Relaxed structures from a DFT study of these cases:
- solid Rh(cod)(C5H5); molecular crystal, 4 formula units per primitive cell, hypothetical packing copied from the Co analogue
- gaseous Rh(cod)(C5H5); 4 formula units per primitive cell, hypothetical packing copied from the Co analogue

They can include metastable forms, forms that only their symmetry keeps from distorting, and reference structures, such as a clean host or a free molecule. Many lattices were held, and may come from another functional.

The crystal (RhC13H17), relaxed in rev-vdW-DF2 with the lattice free:
{"group": "P2_1/c", "cell": {"a": 12.686, "b": 7.58, "c": 11.053, "beta": 102.21}, "sites": [["C", "4e", 0.0422, 0.7227, 0.6211], ["C", "4e", 0.0538, 0.7325, 0.2502], ["C", "4e", 0.1156, 0.5844, 0.6134], ["C", "4e", 0.1297, 0.6482, 0.8227], ["C", "4e", 0.1712, 0.5405, 0.7377], ["C", "4e", 0.2035, 0.0947, 0.6647], ["C", "4e", 0.2551, 0.0681, 0.7914], ["C", "4e", 0.2644, 0.1483, 0.5661], ["C", "4e", 0.3431, 0.6596, 0.1125], ["C", "4e", 0.3592, 0.023, 0.5607], ["C", "4e", 0.3761, 0.0955, 0.8376], ["C", "4e", 0.3817, 0.7054, 0.2395], ["C", "4e", 0.438, 0.5791, 0.3388], ["H", "4e", 0.0081, 0.6309, 0.2862], ["H", "4e", 0.0111, 0.2122, 0.4562], ["H", "4e", 0.1187, 0.1367, 0.6467], ["H", "4e", 0.1288, 0.5227, 0.5288], ["H", "4e", 0.1527, 0.6446, 0.9234], ["H", "4e", 0.2055, 0.0899, 0.8602], ["H", "4e", 0.207, 0.1472, 0.4759], ["H", "4e", 0.2315, 0.0632, 0.2618], ["H", "4e", 0.2928, 0.213, 0.0807], ["H", "4e", 0.336, 0.7323, 0.5451], ["H", "4e", 0.3681, 0.0089, 0.4639], ["H", "4e", 0.3919, 0.1518, 0.9315], ["H", "4e", 0.4025, 0.6553, 0.7592], ["H", "4e", 0.4058, 0.1945, 0.7794], ["H", "4e", 0.4361, 0.0794, 0.6115], ["H", "4e", 0.4429, 0.6443, 0.4291], ["H", "4e", 0.4772, 0.0555, 0.169], ["Rh", "4e", 0.2124, 0.678, 0.2045]]}

A free molecule (13 C, 17 H and 1 Rh atoms), relaxed in rev-vdW-DF2:
31
pbc="F F F"
H 0.617 -2.917 -0.309
H 2.299 -2.432 -0.461
H -1.641 -2.521 -1.576
H -2.551 -1.019 -1.373
H 1.161 -2.489 1.988
H 2.335 -1.242 1.548
H -2.713 -1.838 0.807
H -1.157 -2.654 0.769
H 1.678 -0.567 -1.764
H -0.592 -0.224 -2.481
H 0.58 0.087 2.475
H -1.727 0.062 1.794
H -0.321 2.56 -2.431
H 2.193 2.444 -1.439
H -2.044 2.883 -0.364
H 2.043 2.627 1.252
H -0.58 2.824 1.924
C 1.303 -2.066 -0.165
C -1.634 -1.542 -1.055
C 1.33 -1.627 1.309
C -1.67 -1.725 0.472
C 0.894 -0.917 -1.082
C -0.453 -0.701 -1.502
C 0.337 -0.515 1.589
C -1.035 -0.537 1.19
C -0.057 2.6 -1.376
C 1.284 2.548 -0.85
C -0.966 2.767 -0.293
C 1.207 2.643 0.558
C -0.189 2.724 0.912
Rh 0.068 0.762 -0.068

A free molecule (13 C, 17 H and 1 Rh atoms), relaxed in rev-vdW-DF2:
31
pbc="F F F"
H 0.661 -2.912 -0.248
H 2.348 -2.415 -0.252
H -1.486 -2.526 -1.704
H -2.417 -1.029 -1.576
H 0.999 -2.485 2.087
H 2.2 -1.23 1.755
H -2.76 -1.856 0.581
H -1.201 -2.662 0.674
H 1.829 -0.555 -1.603
H -0.373 -0.219 -2.509
H 0.364 0.082 2.531
H -1.874 0.051 1.649
H 0.268 2.815 2.082
H -1.917 2.991 0.492
H 2.455 2.51 0.503
H -1.109 2.689 -2.066
H 1.578 2.337 -2.061
C 1.327 -2.057 -0.043
C -1.528 -1.548 -1.182
C 1.222 -1.621 1.428
C -1.693 -1.735 0.336
C 0.991 -0.908 -0.99
C -0.317 -0.701 -1.524
C 0.202 -0.515 1.625
C -1.129 -0.545 1.108
C 0.267 2.725 0.998
C -0.895 2.839 0.153
C 1.423 2.567 0.17
C -0.472 2.68 -1.185
C 0.956 2.472 -1.178
Rh 0.081 0.762 -0.052
